Relaxed point defects in NaZr5N7 (Cmcm)

Each is one defect in a periodic cell, named by the atoms that it adds and removes. Nearby atoms may have rearranged, and its site needn't be the most stable one. Unless it was free, the lattice is the bulk crystal's, which may come from another functional.

One interstitial N atom (N71Na10Zr50, charge +1), relaxed in r2SCAN:
131
Lattice="-8.0423 -5.3624 0 8.0423 -5.3624 0 0 0 19.7958" pbc="T T T"
N -1.602 -9.265 0.624
N 1.61 -9.272 0.642
N -3.223 -3.902 0.625
N -0.014 -3.965 0.738
N 3.23 -3.963 0.739
Zr -3.164 -7.869 1.511
Zr 0.015 -7.938 1.535
Zr 3.203 -7.937 1.536
Zr -1.661 -2.507 1.512
Zr 1.607 -2.469 1.506
N -4.819 -6.413 1.978
N -1.59 -6.389 1.975
N 1.609 -6.387 1.951
N 4.807 -6.388 1.973
N -0.009 -1.051 1.978
Zr -0.025 -4.91 2.734
Zr 3.24 -4.911 2.735
Zr -6.434 -5.099 3.115
N -0.004 -9.047 3.241
Zr -3.206 -5.071 3.15
Zr 6.423 -5.07 3.151
N -4.823 -3.685 3.242
N -1.583 -3.672 3.216
N 1.607 -3.68 3.191
N 4.798 -3.672 3.214
Na 1.607 -8.269 4.945
Na -1.664 -7.771 4.948
N 0.428 -5.969 4.948
N -6.435 -5.852 4.948
N -3.079 -5.886 4.948
N 1.608 -5.946 4.948
N 2.79 -5.948 4.948
N 6.293 -5.885 4.948
Na -3.16 -2.408 4.948
Na -0.015 -2.313 4.948
Na 3.231 -2.314 4.948
N -0.004 -9.047 6.655
Zr -3.206 -5.071 6.745
Zr 6.423 -5.07 6.746
N -4.823 -3.684 6.654
N -1.582 -3.672 6.681
N 1.607 -3.679 6.705
N 4.798 -3.672 6.682
Zr -6.433 -5.098 6.78
Zr -0.024 -4.911 7.162
Zr 3.24 -4.91 7.162
N -4.819 -6.412 7.918
N -1.591 -6.388 7.921
N 1.609 -6.387 7.945
N 4.807 -6.388 7.923
N -0.008 -1.05 7.917
Zr -3.163 -7.869 8.386
Zr 0.014 -7.937 8.36
Zr 3.203 -7.938 8.36
Zr -1.661 -2.506 8.385
Zr 1.607 -2.469 8.39
N -0.014 -3.964 9.158
N 3.231 -3.963 9.158
N -1.601 -9.265 9.272
N 1.608 -9.271 9.253
N -3.223 -3.902 9.271
Zr 0.01 -10.697 9.919
Zr -4.832 -5.334 9.918
Zr -1.651 -5.352 9.983
Zr 1.607 -5.409 10.014
Zr 4.866 -5.351 9.981
N -3.211 -6.831 10.522
N -1.615 -1.465 10.523
N 1.609 -1.489 10.512
N 0.009 -6.816 10.564
N 3.211 -6.815 10.565
Zr -1.596 -8.155 11.49
Zr 1.608 -8.171 11.514
Zr -3.229 -2.794 11.491
Zr -0.002 -2.769 11.484
Zr 3.221 -2.77 11.483
N 0.005 -9.667 11.882
N -4.827 -4.303 11.882
N -1.601 -4.291 11.872
N 1.609 -4.283 11.861
N 4.823 -4.292 11.873
N -4.822 -7.022 13.141
N -1.609 -7.011 13.148
N 4.83 -7.011 13.149
Zr -6.433 -5.634 13.079
Zr -3.216 -5.631 13.082
Zr 0 -5.634 13.08
Zr 3.22 -5.631 13.08
Zr 6.436 -5.631 13.082
N 0.001 -1.661 13.142
N 1.611 -7.014 13.16
Na -3.214 -8.37 14.846
Na 0.005 -8.367 14.847
Na 3.217 -8.367 14.846
N -6.431 -4.789 14.846
N -3.218 -4.778 14.846
N 0.001 -4.777 14.846
N 3.223 -4.774 14.846
N 6.443 -4.779 14.846
Na -1.606 -3.007 14.847
Na 1.609 -3.011 14.846
N -1.609 -7.011 16.543
N 1.611 -7.014 16.531
N 4.829 -7.011 16.542
N 0 -1.661 16.549
N -4.822 -7.022 16.551
Zr -6.433 -5.634 16.612
Zr -3.216 -5.631 16.609
Zr 0 -5.634 16.611
Zr 3.22 -5.631 16.612
Zr 6.435 -5.631 16.61
N 0.005 -9.668 17.808
N -4.827 -4.303 17.809
N -1.602 -4.291 17.82
N 1.609 -4.283 17.831
N 4.822 -4.292 17.819
Zr -1.594 -8.156 18.201
Zr 1.608 -8.171 18.176
Zr -3.229 -2.794 18.2
Zr -0.002 -2.769 18.207
Zr 3.22 -2.77 18.208
N 0.009 -6.816 19.128
N 3.211 -6.817 19.127
N -3.211 -6.833 19.169
N -1.615 -1.466 19.169
N 1.608 -1.489 19.18
Zr -1.653 -5.352 19.709
Zr 1.608 -5.41 19.677
Zr 4.866 -5.351 19.71
Zr 0.009 -10.696 19.773
Zr -4.832 -5.335 19.773

One interstitial N atom (N71Na10Zr50, charge +3), loosely relaxed in r2SCAN:
131
Lattice="-8.0423 -5.3624 0 8.0423 -5.3624 0 0 0 19.7958" pbc="T T T"
N -1.607 -9.29 0.618
N 0 -3.929 0.616
N 3.218 -3.935 0.605
N 1.604 -9.328 0.676
N -3.212 -3.965 0.674
Zr -3.218 -7.901 1.535
Zr -0.006 -7.868 1.55
Zr 3.217 -7.828 1.467
Zr -1.602 -2.505 1.548
Zr 1.607 -2.54 1.535
N -4.827 -6.443 1.852
N 1.594 -6.428 1.949
N 4.84 -6.429 1.949
N -1.635 -6.434 1.969
N 0.025 -1.074 1.969
Zr -6.374 -4.973 2.949
Zr -3.276 -4.972 2.951
Zr 3.218 -5.073 3.131
N -4.828 -3.571 3.15
N 0.059 -9.066 3.222
Zr -0.025 -5.052 3.152
Zr 6.46 -5.052 3.152
N -1.67 -3.704 3.22
N 1.602 -3.685 3.228
N 4.831 -3.685 3.227
N -4.828 -5.777 4.474
Na -1.656 -7.699 4.921
Na 1.576 -7.663 4.92
N -0.129 -5.898 4.937
N 3.215 -5.871 4.94
N 6.558 -5.898 4.938
Na -3.189 -2.301 4.92
Na 0.038 -2.335 4.922
N -6.021 -5.832 5.022
N -3.63 -5.828 5.02
Na 3.208 -2.741 5.006
N 0.018 -9.065 6.682
Zr -0.004 -5.07 6.721
Zr 6.436 -5.069 6.722
N -4.828 -3.705 6.706
N -1.631 -3.703 6.682
N 1.609 -3.707 6.664
N 4.821 -3.707 6.664
Zr 3.216 -5.103 6.751
Zr -6.447 -4.966 7.017
Zr -3.207 -4.966 7.016
N 1.597 -6.456 7.922
N 4.835 -6.457 7.922
N -1.636 -6.444 7.924
N 0.026 -1.083 7.925
N -4.826 -6.452 7.984
Zr -3.225 -7.916 8.342
Zr 1.614 -2.554 8.342
Zr -0.024 -7.87 8.351
Zr 3.216 -7.86 8.377
Zr -1.587 -2.509 8.351
N 1.601 -9.345 9.191
N -3.211 -3.982 9.192
N -1.617 -9.305 9.281
N 3.217 -3.95 9.28
N 0.01 -3.944 9.282
Zr 1.608 -5.364 9.915
Zr 4.825 -5.363 9.915
Zr -4.826 -5.417 9.976
Zr -1.591 -5.38 9.952
Zr -0.021 -0.018 9.955
N -3.216 -6.807 10.539
N 0 -6.815 10.499
N 3.216 -6.829 10.493
N -1.612 -1.454 10.498
N 1.604 -1.444 10.538
Zr -1.618 -8.21 11.5
Zr 1.606 -8.197 11.498
Zr 3.215 -2.86 11.517
Zr -3.219 -2.836 11.498
Zr 0.006 -2.849 11.5
N 0.005 -9.648 11.862
N -4.826 -4.277 11.864
N -1.614 -4.286 11.862
N 1.608 -4.295 11.875
N 4.825 -4.294 11.875
N -4.825 -7.034 13.142
N -1.605 -7.031 13.134
N 1.609 -7.037 13.127
N 4.827 -7.037 13.126
Zr -6.435 -5.668 13.089
Zr -3.217 -5.668 13.088
Zr -0.001 -5.666 13.089
Zr 3.217 -5.667 13.09
Zr 6.434 -5.665 13.089
N -0.004 -1.669 13.133
N -6.436 -4.801 14.84
N -3.211 -4.801 14.84
N 0.004 -4.801 14.838
N 3.219 -4.81 14.843
N 6.433 -4.8 14.839
Na -3.218 -8.405 14.854
Na 0 -8.406 14.85
Na 3.218 -8.412 14.85
Na -1.605 -3.043 14.85
Na 1.612 -3.044 14.853
N -4.824 -7.024 16.539
N -1.601 -7.024 16.544
N 1.607 -7.028 16.545
N 4.831 -7.028 16.545
N -0.005 -1.661 16.544
Zr -6.436 -5.663 16.603
Zr -3.214 -5.663 16.602
Zr -0.001 -5.656 16.601
Zr 3.218 -5.667 16.607
Zr 6.436 -5.655 16.601
N 0.004 -9.638 17.818
N -4.825 -4.262 17.802
N -1.613 -4.276 17.817
N 1.605 -4.278 17.802
N 4.829 -4.277 17.802
Zr -1.612 -8.193 18.188
Zr 1.603 -8.189 18.18
Zr -3.213 -2.827 18.18
Zr 0.001 -2.832 18.187
Zr 3.216 -2.847 18.17
N -3.21 -6.792 19.135
N 1.599 -1.429 19.136
N 0.001 -6.801 19.177
N 3.217 -6.792 19.15
N -1.611 -1.439 19.177
Zr -4.826 -5.393 19.702
Zr -1.602 -5.364 19.753
Zr 1.603 -5.351 19.761
Zr 8.033 -5.365 19.752
Zr 4.832 -5.35 19.76

One interstitial N atom (N71Na10Zr50, charge -1), loosely relaxed in r2SCAN:
131
Lattice="-8.0423 -5.3624 0 8.0423 -5.3624 0 0 0 19.7958" pbc="T T T"
N -1.609 -9.275 0.629
N 1.603 -9.282 0.634
N -3.228 -3.912 0.628
N -0.012 -3.956 0.708
N 3.216 -3.956 0.707
Zr -3.193 -7.895 1.522
Zr 0.005 -7.944 1.529
Zr 3.201 -7.945 1.529
Zr -1.643 -2.533 1.523
Zr 1.603 -2.515 1.503
N 1.604 -6.403 1.913
N -4.824 -6.421 1.971
N -1.594 -6.406 1.97
N 4.799 -6.406 1.971
N -0.014 -1.057 1.972
Zr -0.015 -4.98 2.854
Zr 3.218 -4.981 2.856
Zr -6.438 -5.107 3.124
Zr -3.216 -5.08 3.149
Zr 6.422 -5.077 3.15
N -0.007 -9.054 3.234
N -4.83 -3.693 3.233
N -1.591 -3.69 3.212
N 1.601 -3.688 3.186
N 4.794 -3.691 3.211
Na 1.61 -8.106 4.875
N -6.434 -5.859 4.949
N -3.092 -5.89 4.949
N 6.307 -5.89 4.949
N 0.408 -5.815 4.868
N 2.802 -5.817 4.869
Na -1.586 -7.718 4.967
Na -3.231 -2.364 4.962
Na -0.026 -2.306 4.972
Na 3.243 -2.304 4.973
N 1.603 -5.768 5.42
N -0.004 -9.032 6.654
N -4.812 -3.67 6.655
N -1.545 -3.689 6.661
N 4.771 -3.688 6.662
N 1.615 -3.56 6.73
Zr -6.429 -5.076 6.772
Zr -3.184 -5.061 6.751
Zr 6.412 -5.064 6.75
Zr 0.067 -4.985 6.956
Zr 3.166 -4.983 6.952
N -4.805 -6.392 7.932
N -1.576 -6.393 7.911
N 4.802 -6.392 7.911
N -0.009 -1.029 7.931
N 1.615 -6.397 8.046
Zr -3.198 -7.892 8.356
Zr 0.011 -7.925 8.369
Zr 3.219 -7.925 8.37
Zr -1.614 -2.532 8.354
Zr 1.615 -2.484 8.427
N 0.002 -3.935 9.198
N 3.227 -3.933 9.2
N -1.604 -9.262 9.252
N 1.613 -9.267 9.259
N -3.209 -3.899 9.251
Zr 0.002 -10.701 9.92
Zr -4.815 -5.337 9.92
Zr -1.615 -5.348 9.933
Zr 4.843 -5.348 9.931
Zr 1.615 -5.372 9.98
N -3.209 -6.818 10.535
N -1.605 -1.454 10.536
N -0.001 -6.809 10.575
N 3.233 -6.809 10.575
N 1.614 -1.448 10.557
Zr 1.614 -8.161 11.495
Zr -1.599 -8.148 11.481
Zr -3.216 -2.786 11.483
Zr 0.001 -2.783 11.49
Zr 3.228 -2.783 11.49
N 0.005 -9.657 11.885
N -4.817 -4.295 11.885
N -1.596 -4.293 11.872
N 1.615 -4.277 11.894
N 4.826 -4.293 11.873
N -4.814 -7.021 13.149
Zr -6.428 -5.64 13.063
Zr -3.21 -5.632 13.069
Zr 0.004 -5.641 13.07
Zr 3.226 -5.64 13.07
Zr 6.439 -5.632 13.068
N 0.003 -1.659 13.149
N -1.609 -7.019 13.152
N 1.616 -7.019 13.156
N 4.839 -7.019 13.152
Na -3.213 -8.383 14.832
Na 0.005 -8.388 14.827
Na 3.217 -8.385 14.829
N -6.431 -4.802 14.843
N -3.217 -4.792 14.846
N -0.003 -4.794 14.845
N 3.225 -4.792 14.845
N 6.439 -4.793 14.846
Na -1.606 -3.021 14.832
Na 1.61 -3.033 14.829
N -4.829 -7.033 16.545
N -1.616 -7.027 16.539
N 1.605 -7.029 16.531
N 4.825 -7.027 16.538
N -0.005 -1.672 16.545
Zr -6.438 -5.644 16.61
Zr -3.222 -5.643 16.61
Zr -0.005 -5.646 16.611
Zr 3.214 -5.646 16.61
Zr 6.43 -5.644 16.611
N -0.004 -9.673 17.806
N -4.831 -4.31 17.806
N -1.609 -4.303 17.819
N 1.604 -4.295 17.814
N 4.816 -4.304 17.818
Zr -1.607 -8.164 18.201
Zr 1.601 -8.176 18.187
Zr -3.231 -2.801 18.201
Zr -0.007 -2.792 18.203
Zr 3.213 -2.791 18.203
N -0.006 -6.825 19.124
N 3.212 -6.824 19.124
N -3.221 -6.834 19.158
N -1.615 -1.471 19.158
N 1.603 -1.482 19.164
Zr -1.641 -5.362 19.733
Zr 1.602 -5.396 19.711
Zr 4.845 -5.361 19.734
Zr -0.003 -10.712 19.772
Zr -4.833 -5.35 19.772

One interstitial N atom (N71Na10Zr50, charge -3), loosely relaxed in r2SCAN:
131
Lattice="-8.0423 -5.3624 0 8.0423 -5.3624 0 0 0 19.7958" pbc="T T T"
N -1.586 -9.26 0.591
N 1.615 -9.267 0.624
N -3.216 -3.905 0.622
N -0.014 -3.899 0.592
N 3.22 -3.942 0.687
Zr -3.19 -7.897 1.497
Zr 0.014 -7.936 1.536
Zr 3.222 -7.935 1.545
Zr -1.616 -2.574 1.536
Zr 1.59 -2.533 1.497
N 1.611 -6.415 1.936
N 4.828 -6.416 1.935
N -4.822 -6.412 1.952
N -1.6 -6.421 1.957
N -0.004 -1.059 1.956
Zr 3.22 -4.972 2.86
Zr -6.428 -5.096 3.149
Zr -3.22 -5.098 3.147
Zr -0.009 -5.095 3.135
Zr 6.447 -5.096 3.136
N 1.553 -3.689 3.144
N 4.88 -3.693 3.144
N 0.009 -9.067 3.223
N -4.824 -3.696 3.236
N -1.616 -3.706 3.223
Na -1.59 -7.702 4.945
N 3.219 -6.006 4.944
N -6.464 -5.918 4.947
N -3.207 -5.919 4.947
N 0.096 -5.908 4.946
N 6.322 -5.906 4.947
N 3.202 -4.757 4.945
Na -3.181 -2.435 4.939
Na -0.035 -2.344 4.949
Na 1.559 -7.799 4.951
Na 3.205 -2.372 4.951
N -0.007 -9.065 6.67
Zr -6.444 -5.094 6.746
Zr -3.237 -5.094 6.745
N -4.842 -3.695 6.658
N -1.634 -3.703 6.67
Zr -0.027 -5.095 6.759
Zr 6.431 -5.093 6.76
N 1.537 -3.691 6.754
N 4.864 -3.692 6.751
Zr 3.201 -4.97 7.031
N -4.841 -6.411 7.943
N -1.618 -6.42 7.938
N -0.022 -1.058 7.938
N 1.592 -6.415 7.958
N 4.809 -6.413 7.959
Zr 3.202 -7.934 8.35
Zr -3.211 -7.896 8.398
Zr -0.004 -7.935 8.358
Zr -1.636 -2.572 8.358
Zr 1.571 -2.532 8.398
N 3.202 -3.943 9.209
N -1.605 -9.259 9.305
N 1.595 -9.265 9.273
N -3.235 -3.903 9.273
N -0.034 -3.896 9.304
Zr -0.017 -10.705 9.926
Zr -4.841 -5.347 9.914
Zr -1.623 -5.344 9.926
Zr 1.572 -5.368 9.951
Zr 4.83 -5.37 9.951
N -3.232 -6.818 10.555
N -0.014 -6.809 10.564
N 3.201 -6.813 10.567
N 1.593 -1.456 10.555
N -1.625 -1.445 10.564
Zr -1.618 -8.151 11.483
Zr 1.597 -8.153 11.489
Zr -3.238 -2.79 11.488
Zr -0.021 -2.789 11.483
Zr 3.202 -2.776 11.491
N -0.009 -9.657 11.897
N -4.839 -4.295 11.893
N -1.628 -4.295 11.895
N 1.6 -4.289 11.887
N 4.806 -4.288 11.889
Zr -6.45 -5.629 13.069
Zr -3.229 -5.629 13.07
Zr -0.015 -5.632 13.072
Zr 3.203 -5.628 13.07
Zr 6.422 -5.633 13.072
N -4.839 -7.02 13.152
N -1.621 -7.013 13.155
N 1.595 -7.014 13.156
N 4.811 -7.013 13.155
N -0.015 -1.651 13.155
Na -3.217 -8.368 14.845
Na -0.001 -8.375 14.847
Na 3.214 -8.367 14.846
N -6.433 -4.786 14.847
N -3.221 -4.784 14.846
N -0.001 -4.782 14.847
N 3.214 -4.78 14.846
N 6.432 -4.783 14.847
Na -1.611 -3.008 14.846
Na 1.604 -3.005 14.846
N -4.82 -7.02 16.54
N -1.602 -7.012 16.537
N 1.615 -7.013 16.539
N 4.83 -7.014 16.538
N 0.005 -1.65 16.538
Zr -6.432 -5.628 16.624
Zr -3.211 -5.628 16.623
Zr 0.002 -5.632 16.62
Zr 3.221 -5.628 16.622
Zr 6.44 -5.633 16.621
N 0.009 -9.658 17.796
N -4.82 -4.294 17.8
N -1.609 -4.295 17.796
N 1.619 -4.287 17.803
N 4.826 -4.288 17.803
Zr -1.599 -8.151 18.207
Zr 1.616 -8.153 18.204
Zr -3.218 -2.79 18.205
Zr -0.002 -2.789 18.208
Zr 3.222 -2.777 18.201
N -3.214 -6.819 19.136
N 0.005 -6.809 19.126
N 3.221 -6.813 19.124
N 1.613 -1.457 19.136
N -1.605 -1.445 19.128
Zr 1.592 -5.37 19.739
Zr 4.849 -5.369 19.74
Zr 0.005 -10.707 19.765
Zr -4.822 -5.348 19.777
Zr -1.603 -5.346 19.765

One interstitial Na atom (N70Na11Zr50, charge +1), loosely relaxed in r2SCAN:
131
Lattice="-8.0423 -5.3624 0 8.0423 -5.3624 0 0 0 19.7958" pbc="T T T"
N -1.605 -9.292 0.594
N 1.607 -9.294 0.601
N -3.222 -3.93 0.595
N -0.01 -3.93 0.567
N 3.224 -3.929 0.567
Zr -3.218 -7.876 1.518
Zr 0 -7.894 1.533
Zr 3.212 -7.895 1.532
Zr -1.611 -2.514 1.519
Zr 1.606 -2.504 1.489
N 1.607 -6.463 1.937
N 4.82 -6.45 1.945
N -4.828 -6.447 1.948
N -1.608 -6.449 1.945
N -0.002 -1.084 1.948
Zr -0.011 -5.086 3.111
Zr 3.224 -5.087 3.109
Zr -6.436 -5.044 3.147
Zr -3.216 -5.046 3.141
Zr 6.428 -5.047 3.14
N 1.605 -3.753 3.087
N -0.005 -9.041 3.216
N -4.827 -3.679 3.217
N -1.609 -3.693 3.177
N 4.819 -3.695 3.173
Na -4.033 -7.831 4.95
Na -1.337 -7.675 4.936
Na 1.611 -7.653 4.949
Na 4.569 -7.67 4.937
N -6.442 -5.856 4.944
N -3.108 -5.831 4.945
N 0.049 -5.811 4.944
N 3.167 -5.81 4.944
N 6.32 -5.831 4.944
Na 1.625 -2.673 4.946
Na -0.762 -2.455 4.946
N -0.002 -9.042 6.672
Zr -6.434 -5.044 6.742
Zr -3.212 -5.045 6.749
Zr 6.43 -5.047 6.749
N -4.825 -3.68 6.673
N -1.604 -3.696 6.714
N 4.821 -3.698 6.719
Zr -0.008 -5.089 6.778
Zr 3.226 -5.091 6.779
N 1.609 -3.755 6.805
N 4.825 -6.451 7.946
N -4.826 -6.448 7.941
N -1.605 -6.45 7.945
N 0.003 -1.085 7.941
N 1.61 -6.466 7.951
Zr -3.215 -7.877 8.372
Zr 0.003 -7.896 8.356
Zr 3.217 -7.896 8.356
Zr -1.607 -2.516 8.371
Zr 1.61 -2.506 8.402
N -1.602 -9.294 9.295
N 1.61 -9.296 9.287
N -3.218 -3.931 9.294
N -0.006 -3.931 9.323
N 3.228 -3.93 9.324
Zr -0.004 -10.719 9.931
Zr -4.819 -5.356 9.931
Zr -1.604 -5.357 9.932
Zr 1.611 -5.362 9.932
Zr 4.823 -5.357 9.932
N -3.216 -6.791 10.538
N 0.001 -6.79 10.539
N 3.218 -6.791 10.54
N -1.609 -1.428 10.538
N 1.609 -1.429 10.535
Zr -1.607 -8.194 11.502
Zr 1.609 -8.193 11.5
Zr -3.216 -2.831 11.502
Zr 0 -2.838 11.506
Zr 3.219 -2.839 11.505
N 0.003 -9.636 11.882
N -4.826 -4.273 11.881
N -1.609 -4.274 11.888
N 1.61 -4.277 11.89
N 4.83 -4.274 11.889
N -4.823 -7.02 13.145
N -1.607 -7.023 13.146
N 1.611 -7.026 13.147
N 4.829 -7.023 13.146
Zr -6.432 -5.658 13.082
Zr -3.215 -5.657 13.081
Zr 0.002 -5.662 13.083
Zr 3.218 -5.661 13.083
Zr 6.436 -5.658 13.082
N 0.003 -1.657 13.146
Na -3.216 -8.398 14.84
Na 0.001 -8.402 14.84
Na 3.218 -8.399 14.84
N -6.432 -4.795 14.842
N -3.216 -4.795 14.841
N 0.002 -4.797 14.841
N 3.219 -4.796 14.841
N 6.435 -4.795 14.842
Na -1.607 -3.037 14.84
Na 1.609 -3.037 14.839
N -4.826 -7.02 16.538
N -1.61 -7.023 16.538
N 1.608 -7.026 16.537
N 4.825 -7.023 16.538
N 0 -1.658 16.538
Zr -6.435 -5.657 16.602
Zr -3.218 -5.657 16.6
Zr -0.001 -5.661 16.6
Zr 3.215 -5.66 16.6
Zr 6.432 -5.658 16.601
N -0.001 -9.635 17.802
N -4.827 -4.272 17.802
N -1.613 -4.273 17.795
N 1.606 -4.275 17.793
N 4.827 -4.273 17.795
Zr -1.61 -8.192 18.184
Zr 1.606 -8.192 18.184
Zr -3.221 -2.829 18.183
Zr -0.004 -2.836 18.179
Zr 3.215 -2.838 18.179
N -3.221 -6.789 19.148
N -0.002 -6.789 19.145
N 3.214 -6.788 19.144
N -1.611 -1.426 19.147
N 1.606 -1.427 19.15
Zr -0.007 -10.716 19.755
Zr -4.823 -5.353 19.755
Zr -1.608 -5.357 19.753
Zr 1.607 -5.358 19.752
Zr 4.819 -5.356 19.753

One interstitial Zr atom (N70Na10Zr51, charge +4), loosely relaxed in r2SCAN:
131
Lattice="-8.0423 -5.3624 0 8.0423 -5.3624 0 0 0 19.7958" pbc="T T T"
N -1.693 -9.296 0.705
N 1.539 -9.307 0.666
N -3.279 -3.942 0.66
N -0.047 -3.936 0.711
N 3.151 -3.941 0.676
Zr 3.151 -7.905 1.532
Zr -3.287 -7.893 1.561
Zr -0.067 -7.863 1.571
Zr -1.673 -2.503 1.573
Zr 1.546 -2.529 1.558
N -4.894 -6.48 2.037
N -1.677 -6.436 2.008
N 1.548 -6.431 2.018
N 4.755 -6.432 2.012
N -0.063 -1.073 2.003
Zr -6.524 -5.102 3.118
Zr -3.259 -5.103 3.135
Zr 3.155 -5.087 3.135
Zr -0.054 -4.983 3.161
Zr 6.352 -4.992 3.161
N -4.888 -3.804 3.162
N -0.037 -9.056 3.252
N -1.708 -3.686 3.257
N 1.64 -3.575 3.373
N 4.667 -3.584 3.361
Na 3.026 -8.022 4.944
Na -1.781 -7.671 4.931
N -6.332 -6.1 4.941
N -3.494 -6.109 4.941
N 3.181 -5.877 4.943
N -0.247 -5.782 4.943
N 6.517 -5.793 4.943
Na -2.71 -2.294 4.932
Na -0.049 -2.301 4.938
Zr 3.107 -2.319 4.937
Na 0.792 -7.705 4.955
N 1.626 -3.581 6.515
N 4.661 -3.588 6.526
N -0.043 -9.061 6.64
N -1.719 -3.688 6.626
Zr -0.064 -4.981 6.731
Zr 6.344 -4.99 6.729
N -4.899 -3.809 6.726
Zr -6.532 -5.108 6.769
Zr -3.268 -5.103 6.755
Zr 3.146 -5.082 6.754
N -4.901 -6.481 7.855
N -1.686 -6.438 7.88
N 1.539 -6.436 7.866
N 4.746 -6.434 7.874
N -0.07 -1.077 7.882
Zr -3.295 -7.894 8.329
Zr -0.076 -7.863 8.321
Zr -1.683 -2.503 8.315
Zr 1.537 -2.53 8.332
Zr 3.141 -7.903 8.356
N -1.701 -9.298 9.186
N 1.531 -9.305 9.229
N -3.287 -3.941 9.231
N -0.054 -3.937 9.178
N 3.141 -3.941 9.212
Zr -4.9 -5.37 9.917
Zr -1.69 -5.362 9.894
Zr 1.535 -5.369 9.899
Zr 4.751 -5.369 9.9
Zr 7.972 -5.363 9.895
N -3.294 -6.793 10.464
N -0.076 -6.801 10.46
N 3.141 -6.808 10.459
N -1.684 -1.438 10.462
N 1.536 -1.433 10.464
Zr -1.685 -8.189 11.468
Zr 1.528 -8.195 11.468
Zr -3.288 -2.834 11.468
Zr -0.076 -2.826 11.467
Zr 3.142 -2.837 11.472
N -0.081 -9.634 11.831
N -4.9 -4.28 11.832
N -1.675 -4.271 11.83
N 1.534 -4.273 11.83
N 4.752 -4.273 11.833
N -4.898 -7.016 13.101
N -1.683 -7.013 13.097
N 1.534 -7.014 13.097
N 4.754 -7.014 13.097
Zr 3.143 -5.652 13.072
Zr -6.506 -5.649 13.073
Zr -3.291 -5.649 13.073
Zr -0.073 -5.645 13.069
Zr 6.36 -5.646 13.07
N -0.071 -1.652 13.096
Na -3.287 -8.399 14.848
Na -0.071 -8.396 14.85
Na 3.148 -8.395 14.85
N -6.502 -4.807 14.842
N -3.286 -4.806 14.843
N -0.068 -4.81 14.843
N 3.148 -4.811 14.842
N 6.366 -4.81 14.843
Na -1.674 -3.032 14.848
Na 1.541 -3.034 14.85
N -4.891 -7.018 16.581
N -1.675 -7.017 16.586
N 1.542 -7.018 16.584
N 4.76 -7.018 16.585
Zr 3.15 -5.652 16.608
Zr -6.499 -5.649 16.608
Zr -3.284 -5.65 16.608
Zr -0.066 -5.646 16.611
Zr 6.366 -5.647 16.612
N -0.063 -1.655 16.586
N -0.073 -9.636 17.854
N -4.892 -4.283 17.853
N -1.667 -4.274 17.856
N 1.542 -4.277 17.853
N 4.759 -4.275 17.851
Zr -1.676 -8.19 18.213
Zr 1.537 -8.195 18.212
Zr -3.279 -2.834 18.213
Zr -0.067 -2.827 18.213
Zr 3.149 -2.837 18.208
N -3.286 -6.795 19.218
N -0.067 -6.804 19.221
N 3.149 -6.809 19.221
N -1.675 -1.441 19.218
N 1.543 -1.434 19.219
Zr -4.89 -5.373 19.763
Zr -1.68 -5.364 19.791
Zr 1.543 -5.369 19.785
Zr 4.76 -5.369 19.783
Zr 7.979 -5.364 19.788
